Relaxed structures from a DFT study of gaseous SnCl3(NCO); name: trichloro(isocyanato)tin

They can include metastable forms and fragments. An ion may have rearranged or come apart. Learned potentials proposed many of the starting structures.

The neutral form of SnCl3(NCO) (1 C, 3 Cl, 1 N, 1 O and 1 Sn atoms, singlet), relaxed in ωB97X-D3(BJ):
7
pbc="F F F"
Sn -0.475 0.367 0.743
Cl 1.558 0.873 1.64
Cl -1.688 2.263 0.43
Cl -1.607 -1.04 2.123
O 1.672 -1.125 -2.293
C 0.766 -0.816 -1.635
N -0.227 -0.524 -1.008

The cation of SnCl3(NCO) (1 C, 3 Cl, 1 N, 1 O and 1 Sn atoms, charge +1, doublet), relaxed in ωB97X-D3(BJ):
7
pbc="F F F"
Sn -0.374 0.544 1.141
Cl 1.586 0.908 2.151
Cl -1.359 2.269 0.108
Cl -1.682 -1.06 1.984
O 0.912 -1.342 -2.837
C 0.614 -0.895 -1.815
N 0.303 -0.423 -0.731

The anion of SnCl3(NCO) (1 C, 3 Cl, 1 N, 1 O and 1 Sn atoms, charge -1, doublet), relaxed in ωB97X-D3(BJ):
7
pbc="F F F"
Sn -0.339 0.745 0.868
Cl 2.06 0.421 1.47
Cl -2.247 2.174 0.185
Cl -1.422 -0.954 2.142
O 1.488 -1.344 -2.187
C 0.67 -0.794 -1.538
N -0.211 -0.248 -0.939

The neutral form of SnCl2(NCO) (1 C, 2 Cl, 1 N, 1 O and 1 Sn atoms, doublet), relaxed in ωB97X-D3(BJ):
6
pbc="F F F"
Sn 0.02 0.245 1.211
Cl -0.149 -1.786 2.303
Cl -1.941 1.412 1.586
O 1.349 0.278 -2.649
C 0.711 0.058 -1.699
N 0.009 -0.206 -0.752

The cation of SnCl2(NCO) (1 C, 2 Cl, 1 N, 1 O and 1 Sn atoms, charge +1, singlet), relaxed in ωB97X-D3(BJ):
6
pbc="F F F"
Sn -0.727 0.149 0.802
Cl -0.582 -1.829 1.802
Cl -2.103 1.7 1.571
O 1.941 -0.567 -2.036
C 1.154 -0.047 -1.389
N 0.316 0.593 -0.75

The anion of SnCl2(NCO) (1 C, 2 Cl, 1 N, 1 O and 1 Sn atoms, charge -1, singlet), relaxed in ωB97X-D3(BJ):
6
pbc="F F F"
Sn 0.318 0.449 1.39
Cl -0.231 -1.813 2.142
Cl -1.928 1.381 1.646
O 1.163 -0.003 -2.782
C 0.625 -0.001 -1.72
N 0.052 -0.012 -0.677
